Relaxed structures from a DFT study of the reaction O-Hf(NEtMe)3* + O3 → O-Hf(NEtMe)2(NMeCHMe-OOOH)* (oxidant's insertion; following O-H* + Hf(NEtMe)4 → O-Hf(NEtMe)3* + HNEtMe; the grafted Hf is bonded to two O of the surface) on hydroxylated monoclinic HfO2(-111), with 2.3 terminal OH and 2.3 bridging OH per nm²

They can include metastable forms and reference structures, such as a clean host or a free molecule. Learned potentials proposed many of the starting structures, and made any amorphous part.

A slab (C9H35Hf37N3O81), relaxed in r2SCAN+rVV10 with the first 45 atoms held:
165
Lattice="11.8704 0 0 -4.9449 11.0328 0 0 0 30" pbc="T T F"
H 5.751 0.775 6.004
H 0.148 4.439 6
H 6.411 8.122 6.001
O 6.536 0.742 6.556
O 0.933 4.409 6.553
O 7.196 8.091 6.554
H 7.313 2.317 6.789
H 1.708 5.995 6.787
H -3.897 9.674 6.787
O 7.827 3.063 7.194
O 2.221 6.74 7.193
O -3.384 10.418 7.194
O 10.59 0.437 7.717
O 4.985 4.115 7.717
O -0.62 7.793 7.717
O 4.18 0.523 7.891
O -1.425 4.201 7.891
O 4.84 7.878 7.891
O 1.743 1.992 8.309
Hf 9.5 2.307 8.263
O 8.008 5.67 8.308
Hf 3.895 5.984 8.263
O 2.403 9.348 8.307
Hf -1.71 9.662 8.263
Hf 6.26 0.164 8.485
O 8.253 0.694 8.528
Hf 3.756 2.563 8.468
Hf 0.655 3.841 8.484
O 2.648 4.372 8.528
Hf -1.849 6.241 8.467
Hf 6.92 7.519 8.484
O -2.957 8.05 8.527
Hf 4.416 9.918 8.467
Hf 0.508 0.409 8.787
Hf 6.774 4.087 8.787
Hf 1.168 7.764 8.787
O 5.817 2.116 9.188
O 0.213 5.793 9.187
O 6.478 9.47 9.187
O -0.556 2.245 9.378
O 5.71 5.923 9.378
O 0.104 9.6 9.378
O 8.502 3.201 9.728
O 2.897 6.879 9.728
O -2.708 10.556 9.728
O 3.693 2.759 10.432
O -1.898 6.459 10.434
O 4.355 10.114 10.426
O 6.603 0.142 10.787
O 1.016 3.823 10.786
O 7.279 7.505 10.799
O 0.209 0.297 10.935
O 6.473 3.987 10.941
O 0.863 7.658 10.951
Hf 5.49 1.978 11.282
Hf -0.1 5.652 11.29
Hf 6.149 9.327 11.284
Hf -0.269 2.273 11.525
O 4.226 0.408 11.634
O -1.38 4.087 11.579
Hf 5.989 5.968 11.585
O 4.882 7.769 11.602
Hf 0.391 9.634 11.603
O 9.625 1.68 11.667
Hf 8.512 3.496 11.738
O 4.02 5.363 11.68
O -1.58 9.023 11.703
Hf 2.903 7.173 11.763
Hf -2.684 10.838 11.754
Hf 8.353 0.124 11.962
Hf 2.754 3.813 11.982
Hf -2.845 7.462 11.991
O 8.049 5.479 12.344
O 1.784 1.772 12.354
O 2.424 9.153 12.364
O 7.224 1.958 12.492
O 1.631 5.637 12.517
O -3.976 9.312 12.509
O 4.562 3.011 12.823
O 5.201 10.352 12.813
O -1.069 6.613 12.852
O -0.265 2.574 13.544
O 6.001 6.24 13.618
O 0.36 9.889 13.647
O 8.813 3.493 13.885
O 3.245 7.205 13.936
O 8.031 0.022 14.044
O -2.365 10.83 13.996
O 2.421 3.687 14.056
O -3.141 7.359 14.116
Hf 1.481 1.69 14.469
Hf 7.735 5.343 14.461
Hf 2.13 9.026 14.504
O 5.614 1.4 14.805
Hf 7.609 1.931 14.789
Hf 4.507 3.239 14.769
Hf -1.077 6.795 14.81
O 6.254 8.746 14.772
Hf -3.687 9.298 14.766
Hf 5.145 10.607 14.76
O 0.223 0.12 14.879
O 0.042 5.041 14.86
Hf 2.043 5.606 14.897
O 0.89 7.421 14.925
Hf -1.249 3.434 15.025
O 6.538 3.76 15.012
Hf 4.957 7.193 15.173
Hf -0.575 10.917 15.192
O 9.666 1.577 15.422
O 4.106 5.177 15.379
O 3.263 1.732 15.5
O -2.339 5.263 15.517
O -1.468 8.822 15.546
O 3.946 9.145 15.511
O 0.407 2.625 16.085
O 6.802 6.341 16.077
O 1.18 10.051 16.099
H 0.971 3.373 16.472
H 1.712 10.786 16.497
O 1.771 4.687 16.747
O 2.709 7.21 16.655
O 7.368 1.358 16.755
H 6.581 5.801 16.842
O -3.755 9.213 16.796
H 8.217 1.289 17.202
H 2.59 4.638 17.248
H 2 0.85 17.408
O 4.812 7.13 17.395
Hf -2.046 8.893 17.513
N -1.127 10.829 17.636
H 3.934 2.543 17.715
O 3.498 7.156 17.73
H 0.583 7.969 17.76
H -1.259 4.891 17.853
H 9.026 5.634 18.01
H 0.722 6.243 18.001
N -1.261 6.967 17.956
C 2.793 0.751 18.149
C 0.145 7.126 18.305
H 5.616 0.672 18.405
C -1.815 5.691 18.368
H 0.656 9.957 18.404
C 3.323 2.131 18.519
C 0.029 10.833 18.56
H 2.476 2.801 18.683
H 7.39 7.705 18.764
H 6.762 10.074 18.943
H 2.322 0.326 19.052
H 3.924 2.113 19.428
H 0.301 7.284 19.383
N -2.849 8.719 19.576
H -0.313 10.841 19.603
C 7.65 8.25 19.676
H 5.652 9.034 19.845
C 6.671 9.422 19.811
C -1.752 5.425 19.868
H 9.659 4.459 20.086
H -0.724 5.391 20.23
H -2.291 6.194 20.421
H 7.544 7.569 20.531
H -1.118 8.943 20.726
H 6.861 9.997 20.719
C -2.204 8.952 20.838
H -2.477 9.942 21.234
H -2.49 8.211 21.594

A slab (C9H35Hf37N3O81, net moment 2 μB), relaxed in r2SCAN+rVV10 with the first 45 atoms held:
165
Lattice="11.8704 0 0 -4.9449 11.0328 0 0 0 30" pbc="T T F"
H 5.751 0.775 6.004
H 0.148 4.439 6
H 6.411 8.122 6.001
O 6.536 0.742 6.556
O 0.933 4.409 6.553
O 7.196 8.091 6.554
H 7.313 2.317 6.789
H 1.708 5.995 6.787
H -3.897 9.674 6.787
O 7.827 3.063 7.194
O 2.221 6.74 7.193
O -3.384 10.418 7.194
O 10.59 0.437 7.717
O 4.985 4.115 7.717
O -0.62 7.793 7.717
O 4.18 0.523 7.891
O -1.425 4.201 7.891
O 4.84 7.878 7.891
O 1.743 1.992 8.309
Hf 9.5 2.307 8.263
O 8.008 5.67 8.308
Hf 3.895 5.984 8.263
O 2.403 9.348 8.307
Hf -1.71 9.662 8.263
Hf 6.26 0.164 8.485
O 8.253 0.694 8.528
Hf 3.756 2.563 8.468
Hf 0.655 3.841 8.484
O 2.648 4.372 8.528
Hf -1.849 6.241 8.467
Hf 6.92 7.519 8.484
O -2.957 8.05 8.527
Hf 4.416 9.918 8.467
Hf 0.508 0.409 8.787
Hf 6.774 4.087 8.787
Hf 1.168 7.764 8.787
O 5.817 2.116 9.188
O 0.213 5.793 9.187
O 6.478 9.47 9.187
O -0.556 2.245 9.378
O 5.71 5.923 9.378
O 0.104 9.6 9.378
O 8.502 3.201 9.728
O 2.897 6.879 9.728
O -2.708 10.556 9.728
O 3.692 2.749 10.427
O -1.904 6.445 10.437
O 4.356 10.11 10.43
O 6.605 0.143 10.787
O 1.009 3.821 10.785
O 7.278 7.508 10.808
O 0.204 0.289 10.933
O 6.474 3.988 10.944
O 0.864 7.658 10.945
Hf 5.497 1.973 11.28
Hf -0.107 5.654 11.289
Hf 6.148 9.33 11.291
Hf -0.274 2.267 11.53
O 4.224 0.408 11.631
O -1.375 4.087 11.61
Hf 5.99 5.967 11.605
O 4.884 7.77 11.613
Hf 0.386 9.634 11.593
O 9.62 1.682 11.651
Hf 8.509 3.499 11.743
O 4.018 5.361 11.679
O -1.588 9.024 11.686
Hf -2.685 10.835 11.749
Hf 2.914 7.18 11.757
Hf 8.358 0.127 11.966
Hf 2.758 3.798 11.96
Hf -2.842 7.458 11.997
O 1.772 1.763 12.344
O 8.048 5.477 12.36
O 2.422 9.155 12.354
O 7.227 1.959 12.49
O 1.637 5.641 12.502
O -3.977 9.309 12.527
O 4.557 3.004 12.809
O -1.046 6.651 12.847
O 5.214 10.374 12.828
O -0.294 2.498 13.56
O 5.987 6.225 13.634
O 0.345 9.88 13.632
O 8.81 3.492 13.895
O 3.226 7.215 13.949
O 8.029 0.022 14.045
O 2.389 3.645 14.02
O -2.393 10.837 13.991
O -3.135 7.35 14.113
Hf 1.47 1.675 14.469
Hf 7.71 5.352 14.486
Hf 2.105 9.029 14.483
O 0.018 5.023 14.75
O 6.236 8.754 14.75
O 5.612 1.394 14.785
Hf 7.602 1.929 14.794
Hf 4.504 3.237 14.752
Hf 2.034 5.588 14.766
Hf -1.064 6.786 14.818
Hf -3.698 9.278 14.755
Hf 5.13 10.589 14.787
O 0.232 0.093 15.005
Hf -1.264 3.433 15.02
O 6.525 3.758 14.999
O 0.921 7.408 15.016
Hf 4.962 7.192 15.249
Hf -0.594 10.924 15.182
O 4.069 5.174 15.271
O 9.662 1.573 15.437
O 3.26 1.737 15.49
O -2.341 5.279 15.53
O -1.454 8.857 15.487
O 3.89 9.12 15.502
O 0.431 2.68 16.088
O 6.769 6.343 16.111
O 1.16 10.062 16.095
H 0.978 3.434 16.446
H 1.696 10.805 16.481
H 7.231 7.07 16.564
O 7.35 1.335 16.747
O 1.768 4.907 16.691
O -3.724 8.795 16.774
O 3.879 6.83 17.139
H 1.786 0.579 17.234
H 8.19 1.273 17.21
H 2.584 4.973 17.199
O 5.426 8.364 17.488
Hf -1.957 8.775 17.463
H 0.646 8.356 17.581
N -1.228 10.805 17.58
H 3.385 2.541 17.703
H -0.564 4.934 17.668
H 1.146 6.69 17.752
N -0.948 6.977 17.798
C 2.535 0.573 18.028
H -2.252 5.374 17.964
O 4.347 7.815 17.999
C 0.413 7.422 18.11
C -1.222 5.613 18.23
H 5.308 0.958 18.385
H 0.658 10.267 18.394
C 2.819 2.005 18.462
C -0.116 11.019 18.529
H 1.868 2.525 18.595
H 7.606 6.586 18.816
H 2.059 0.064 18.886
H 7.174 9.001 19.066
H 0.573 7.573 19.187
H 3.366 2.047 19.405
N -2.713 8.707 19.597
H -0.475 10.969 19.566
C -0.988 5.366 19.716
C 7.382 7.005 19.798
C 7.744 8.493 19.848
H -1.286 4.345 19.963
H 0.062 5.479 19.988
H 6.311 6.894 19.965
H -1.582 6.05 20.324
H 7.922 6.436 20.557
H -0.86 8.684 20.579
C -1.924 8.796 20.794
H 7.475 8.905 20.828
H -2.074 9.781 21.26
H -2.227 8.047 21.536

A slab (C9H35Hf37N3O81), relaxed in r2SCAN+rVV10 with the first 45 atoms held:
165
Lattice="11.8704 0 0 -4.9449 11.0328 0 0 0 30" pbc="T T F"
H 5.751 0.775 6.004
H 0.148 4.439 6
H 6.411 8.122 6.001
O 6.536 0.742 6.556
O 0.933 4.409 6.553
O 7.196 8.091 6.554
H 7.313 2.317 6.789
H 1.708 5.995 6.787
H -3.897 9.674 6.787
O 7.827 3.063 7.194
O 2.221 6.74 7.193
O -3.384 10.418 7.194
O 10.59 0.437 7.717
O 4.985 4.115 7.717
O -0.62 7.793 7.717
O 4.18 0.523 7.891
O -1.425 4.201 7.891
O 4.84 7.878 7.891
O 1.743 1.992 8.309
Hf 9.5 2.307 8.263
O 8.008 5.67 8.308
Hf 3.895 5.984 8.263
O 2.403 9.348 8.307
Hf -1.71 9.662 8.263
Hf 6.26 0.164 8.485
O 8.253 0.694 8.528
Hf 3.756 2.563 8.468
Hf 0.655 3.841 8.484
O 2.648 4.372 8.528
Hf -1.849 6.241 8.467
Hf 6.92 7.519 8.484
O -2.957 8.05 8.527
Hf 4.416 9.918 8.467
Hf 0.508 0.409 8.787
Hf 6.774 4.087 8.787
Hf 1.168 7.764 8.787
O 5.817 2.116 9.188
O 0.213 5.793 9.187
O 6.478 9.47 9.187
O -0.556 2.245 9.378
O 5.71 5.923 9.378
O 0.104 9.6 9.378
O 8.502 3.201 9.728
O 2.897 6.879 9.728
O -2.708 10.556 9.728
O 3.694 2.751 10.428
O -1.901 6.456 10.439
O 4.356 10.113 10.428
O 6.605 0.142 10.787
O 1.01 3.824 10.785
O 7.28 7.506 10.804
O 0.203 0.291 10.934
O 6.475 3.987 10.943
O 0.865 7.659 10.946
Hf 5.496 1.973 11.282
Hf -0.112 5.658 11.293
Hf 6.152 9.328 11.289
Hf -0.271 2.27 11.529
O 4.225 0.408 11.634
O -1.379 4.088 11.597
Hf 5.995 5.968 11.59
O 4.883 7.769 11.606
Hf 0.386 9.634 11.596
O 9.624 1.68 11.663
Hf 8.51 3.499 11.742
O 4.019 5.363 11.682
O -1.585 9.025 11.692
Hf 2.911 7.18 11.753
Hf -2.687 10.833 11.752
Hf 8.357 0.123 11.965
Hf 2.758 3.801 11.96
Hf -2.842 7.462 12.008
O 1.776 1.766 12.343
O 8.053 5.479 12.354
O 2.423 9.154 12.357
O 7.228 1.955 12.491
O 1.635 5.641 12.505
O -3.978 9.309 12.518
O 4.56 3.007 12.813
O 5.202 10.351 12.826
O -1.05 6.646 12.863
O -0.28 2.539 13.552
O 6.006 6.242 13.614
O 0.35 9.878 13.638
O 8.81 3.495 13.892
O 3.222 7.212 13.945
O 8.03 0.014 14.05
O 2.399 3.653 14.025
O -2.383 10.839 13.994
O -3.137 7.359 14.129
Hf 1.475 1.682 14.464
Hf 7.724 5.349 14.484
Hf 2.114 9.032 14.492
O 5.613 1.395 14.781
Hf 7.606 1.93 14.79
Hf 4.506 3.239 14.757
O 0.023 5.032 14.78
Hf 2.029 5.589 14.774
Hf -1.069 6.795 14.842
O 6.241 8.762 14.788
Hf -3.693 9.297 14.782
Hf 5.129 10.59 14.781
O 0.213 0.12 14.926
Hf -1.26 3.436 15.022
O 6.53 3.753 15.001
O 0.928 7.413 15.024
Hf 4.965 7.185 15.19
Hf -0.585 10.926 15.182
O 4.071 5.18 15.302
O 9.665 1.575 15.429
O 3.263 1.738 15.494
O -2.34 5.268 15.532
O -1.455 8.848 15.505
O 3.905 9.106 15.532
O 0.434 2.679 16.091
O 6.765 6.345 16.065
O 1.169 10.066 16.094
H 0.972 3.435 16.452
H 1.702 10.807 16.486
O 7.352 1.343 16.744
O 1.78 4.93 16.711
O -3.713 9.146 16.803
H 6.579 5.973 16.944
H 8.188 1.287 17.216
H 2.61 4.881 17.196
O 4.325 7.179 17.231
H 1.89 0.708 17.335
H 0.628 8.326 17.546
Hf -1.974 8.863 17.485
N -1.163 10.836 17.63
H 3.656 2.562 17.729
H -0.704 4.925 17.663
H 1.095 6.661 17.809
N -0.993 6.984 17.759
H -2.354 5.443 18.015
O 4.342 6.007 18.037
C 2.66 0.673 18.106
C 0.362 7.42 18.106
C -1.306 5.646 18.239
H 5.445 0.898 18.415
O 5.518 5.587 18.362
H 0.71 10.194 18.406
C 3.05 2.091 18.502
H 2.141 2.684 18.623
H 7.767 7.232 18.592
C -0.022 10.983 18.56
H 2.186 0.202 18.986
H 6.687 9.404 19.032
H 0.48 7.614 19.181
H 3.604 2.124 19.44
N -2.706 8.455 19.534
C 7.917 7.715 19.562
H -0.368 10.941 19.602
C -1.015 5.408 19.716
H 5.804 8.057 19.759
C 6.724 8.641 19.81
H 0.052 5.46 19.934
H -1.361 4.411 19.994
H -1.534 6.137 20.341
H 7.959 6.931 20.33
C -2.151 8.767 20.821
H -1.066 8.888 20.754
H 6.789 9.119 20.79
H -2.554 9.722 21.189
H -2.381 8.002 21.571

A slab (C9H35Hf37N3O81), relaxed in r2SCAN+rVV10 with the first 45 atoms held:
165
Lattice="11.8704 0 0 -4.9449 11.0328 0 0 0 30" pbc="T T F"
H 5.751 0.775 6.004
H 0.148 4.439 6
H 6.411 8.122 6.001
O 6.536 0.742 6.556
O 0.933 4.409 6.553
O 7.196 8.091 6.554
H 7.313 2.317 6.789
H 1.708 5.995 6.787
H -3.897 9.674 6.787
O 7.827 3.063 7.194
O 2.221 6.74 7.193
O -3.384 10.418 7.194
O 10.59 0.437 7.717
O 4.985 4.115 7.717
O -0.62 7.793 7.717
O 4.18 0.523 7.891
O -1.425 4.201 7.891
O 4.84 7.878 7.891
O 1.743 1.992 8.309
Hf 9.5 2.307 8.263
O 8.008 5.67 8.308
Hf 3.895 5.984 8.263
O 2.403 9.348 8.307
Hf -1.71 9.662 8.263
Hf 6.26 0.164 8.485
O 8.253 0.694 8.528
Hf 3.756 2.563 8.468
Hf 0.655 3.841 8.484
O 2.648 4.372 8.528
Hf -1.849 6.241 8.467
Hf 6.92 7.519 8.484
O -2.957 8.05 8.527
Hf 4.416 9.918 8.467
Hf 0.508 0.409 8.787
Hf 6.774 4.087 8.787
Hf 1.168 7.764 8.787
O 5.817 2.116 9.188
O 0.213 5.793 9.187
O 6.478 9.47 9.187
O -0.556 2.245 9.378
O 5.71 5.923 9.378
O 0.104 9.6 9.378
O 8.502 3.201 9.728
O 2.897 6.879 9.728
O -2.708 10.556 9.728
O 3.702 2.748 10.431
O -1.906 6.454 10.433
O 4.352 10.129 10.439
O 6.617 0.145 10.808
O 1.011 3.818 10.776
O 7.274 7.514 10.803
O 0.209 0.297 10.941
O 6.476 3.975 10.941
O 0.863 7.662 10.944
Hf 5.511 1.965 11.29
Hf -0.114 5.651 11.285
Hf 6.119 9.355 11.329
Hf -0.27 2.272 11.533
Hf 5.996 5.963 11.535
O 4.226 0.414 11.632
O -1.384 4.091 11.591
O 4.875 7.763 11.606
Hf 0.393 9.644 11.598
O 9.63 1.685 11.684
Hf 8.512 3.491 11.748
O 4.016 5.358 11.659
Hf 2.897 7.176 11.743
O -1.586 9.031 11.689
Hf -2.684 10.842 11.75
Hf 8.394 0.104 12.034
Hf 2.762 3.798 11.956
Hf -2.846 7.467 11.986
O 8.038 5.483 12.346
O 1.784 1.777 12.351
O 2.417 9.151 12.371
O 7.241 1.942 12.526
O 1.618 5.626 12.491
O -3.971 9.314 12.525
O 4.571 3.014 12.825
O -1.054 6.652 12.849
O 5.189 10.334 12.881
O -0.252 2.586 13.549
O 5.983 6.211 13.568
O 0.341 9.893 13.641
O 8.794 3.551 13.894
O 3.192 7.159 13.881
O 2.438 3.689 14.038
O -2.38 10.856 13.991
O -3.156 7.353 14.104
O 3.079 11.005 14.146
Hf 1.464 1.689 14.471
Hf 7.733 5.364 14.48
Hf 2.101 9.031 14.497
O 6.239 8.741 14.748
Hf -3.708 9.303 14.736
O 5.599 1.426 14.807
Hf 7.609 1.944 14.811
Hf 4.511 3.258 14.77
O 0.014 5.06 14.779
Hf 2.004 5.598 14.769
Hf -1.077 6.816 14.816
O 0.23 0.112 14.948
Hf -1.269 3.453 15.016
O 6.521 3.794 15.011
Hf 4.977 7.148 15.025
O 0.916 7.424 15.033
Hf 5.099 10.571 15.005
Hf -0.599 10.939 15.189
O 9.671 1.63 15.319
O 4.064 5.254 15.424
O 3.257 1.766 15.5
O -2.353 5.313 15.54
O -1.47 8.863 15.486
O 3.874 8.903 15.553
O 0.432 2.704 16.074
O 6.68 6.398 16.11
O 1.156 10.079 16.106
H 0.961 3.452 16.456
H 7.182 7.155 16.474
H 1.701 10.822 16.484
O 7.393 1.351 16.739
O 1.768 4.968 16.726
O -3.758 8.764 16.744
O 5.174 10.538 17.121
H 1.695 0.49 17.17
H 2.619 4.874 17.164
H 8.209 1.258 17.254
Hf -2.002 8.785 17.466
H 0.61 8.397 17.643
N -1.284 10.81 17.566
O 10.849 0.593 17.737
H 3.116 2.532 17.72
H -0.61 4.948 17.672
H 1.123 6.728 17.812
N -0.966 6.994 17.808
C 2.417 0.504 17.99
H -2.289 5.407 17.97
O 10.072 1.483 18.223
C -1.257 5.633 18.24
C 0.378 7.454 18.158
H 5.199 1.072 18.305
H 0.626 10.398 18.388
C 4.765 0.087 18.497
C 2.593 1.938 18.468
H 1.603 2.372 18.615
H -3.014 10.981 18.814
H 7.764 7.105 18.95
H 6.663 9.306 18.855
H 0.503 7.596 19.239
H 3.137 1.995 19.411
H 4.418 0.07 19.537
N -2.683 8.492 19.568
C -1.027 5.368 19.722
C 7.929 7.802 19.778
C 6.76 8.794 19.812
H -1.319 4.341 19.945
H 0.022 5.482 20
H 5.833 8.251 20.002
H -1.627 6.041 20.338
H -0.963 9.133 20.571
H 6.894 9.531 20.606
H 7.968 7.22 20.707
C -2.003 8.872 20.774
H -2.481 9.76 21.214
H -2.035 8.079 21.531

A slab (C9H35Hf37N3O81), relaxed in r2SCAN+rVV10 with the first 45 atoms held:
165
Lattice="11.8704 0 0 -4.9449 11.0328 0 0 0 30" pbc="T T F"
H 5.751 0.775 6.004
H 0.148 4.439 6
H 6.411 8.122 6.001
O 6.536 0.742 6.556
O 0.933 4.409 6.553
O 7.196 8.091 6.554
H 7.313 2.317 6.789
H 1.708 5.995 6.787
H -3.897 9.674 6.787
O 7.827 3.063 7.194
O 2.221 6.74 7.193
O -3.384 10.418 7.194
O 10.59 0.437 7.717
O 4.985 4.115 7.717
O -0.62 7.793 7.717
O 4.18 0.523 7.891
O -1.425 4.201 7.891
O 4.84 7.878 7.891
O 1.743 1.992 8.309
Hf 9.5 2.307 8.263
O 8.008 5.67 8.308
Hf 3.895 5.984 8.263
O 2.403 9.348 8.307
Hf -1.71 9.662 8.263
Hf 6.26 0.164 8.485
O 8.253 0.694 8.528
Hf 3.756 2.563 8.468
Hf 0.655 3.841 8.484
O 2.648 4.372 8.528
Hf -1.849 6.241 8.467
Hf 6.92 7.519 8.484
O -2.957 8.05 8.527
Hf 4.416 9.918 8.467
Hf 0.508 0.409 8.787
Hf 6.774 4.087 8.787
Hf 1.168 7.764 8.787
O 5.817 2.116 9.188
O 0.213 5.793 9.187
O 6.478 9.47 9.187
O -0.556 2.245 9.378
O 5.71 5.923 9.378
O 0.104 9.6 9.378
O 8.502 3.201 9.728
O 2.897 6.879 9.728
O -2.708 10.556 9.728
O 3.698 2.752 10.43
O -1.909 6.447 10.438
O 4.359 10.118 10.431
O 6.607 0.143 10.791
O 1.004 3.823 10.794
O 7.285 7.508 10.797
O 0.206 0.296 10.942
O 6.474 3.978 10.936
O 0.863 7.662 10.944
Hf 5.498 1.971 11.286
Hf -0.125 5.664 11.311
Hf 6.157 9.332 11.289
Hf 5.999 5.961 11.53
O 4.226 0.412 11.631
Hf -0.274 2.28 11.567
O -1.385 4.085 11.609
O 4.884 7.772 11.6
Hf 0.385 9.637 11.603
O 9.624 1.674 11.672
O 4.021 5.363 11.661
Hf 2.903 7.181 11.739
O -1.587 9.033 11.684
Hf -2.688 10.842 11.748
Hf 8.518 3.484 11.751
Hf 8.357 0.115 11.975
Hf 2.758 3.805 11.957
Hf -2.822 7.46 12.011
O 1.778 1.779 12.343
O 8.036 5.465 12.355
O 2.424 9.155 12.351
O 7.231 1.944 12.505
O 1.636 5.639 12.493
O -3.971 9.313 12.52
O 4.569 3.012 12.822
O 5.206 10.351 12.836
O -1.054 6.662 12.869
O -0.277 2.546 13.6
O 5.978 6.229 13.559
O 0.353 9.879 13.644
O 8.816 3.487 13.917
O 3.203 7.199 13.898
O 2.429 3.676 14.033
O -2.386 10.858 13.976
O -3.164 7.356 14.114
O 3.078 11.007 14.073
Hf 1.466 1.676 14.456
Hf 7.712 5.343 14.463
Hf 2.104 9.035 14.487
O 0.005 5.04 14.746
O 6.257 8.741 14.733
O 5.609 1.41 14.815
Hf 7.616 1.916 14.798
Hf 4.509 3.242 14.767
Hf 1.99 5.595 14.762
Hf -3.654 9.293 14.759
Hf 5.135 10.56 14.793
Hf -1.096 6.827 14.911
O 0.233 0.091 14.995
O 6.519 3.774 14.99
Hf 4.986 7.154 15.017
O 0.927 7.422 15.024
Hf -1.279 3.483 15.124
Hf -0.609 10.918 15.218
O 9.685 1.519 15.359
O 4.077 5.256 15.387
O 3.26 1.746 15.482
O 9.465 5.305 15.471
O -1.503 8.899 15.493
O 3.924 9.005 15.564
O 0.488 2.64 16.116
O 6.675 6.39 16.102
O 1.184 10.067 16.094
H 1.003 3.419 16.476
H 7.184 7.137 16.475
H 1.711 10.8 16.5
O 1.809 4.913 16.694
O 7.389 1.374 16.755
O -3.786 8.814 16.761
H 2.67 4.826 17.113
H 1.836 0.655 17.25
H 8.211 1.349 17.255
O -0.886 4.515 17.427
N -1.045 6.838 17.383
H 0.544 8.225 17.389
H -0.443 2.087 17.511
O 10.072 3.347 17.464
Hf -2.069 8.776 17.585
N -1.213 10.8 17.558
H 3.55 2.543 17.692
H 9.245 5.567 17.782
H 1.025 6.617 17.871
C 2.597 0.621 18.033
C 0.218 7.349 17.963
C -1.573 5.677 18.051
O 10.711 2.311 18.169
H 5.422 0.85 18.317
H 0.623 10.14 18.409
C 2.955 2.041 18.455
C -0.083 10.962 18.504
H 2.036 2.615 18.597
H 2.126 0.131 18.9
H 0.109 7.625 19.022
H 7.483 7.625 18.989
H 3.508 2.059 19.394
H 6.8 9.963 19.371
C -1.366 5.534 19.542
H -0.447 10.989 19.537
N -2.633 8.618 19.568
H -0.305 5.483 19.787
H -1.834 4.604 19.868
C 7.877 8.159 19.86
H -1.825 6.368 20.068
C 6.908 9.281 20.217
H 5.922 8.88 20.459
H -0.858 9.133 20.574
H 7.911 7.424 20.681
C -1.914 8.944 20.782
H 7.256 9.854 21.079
H -2.307 9.837 21.288
H -1.958 8.12 21.512
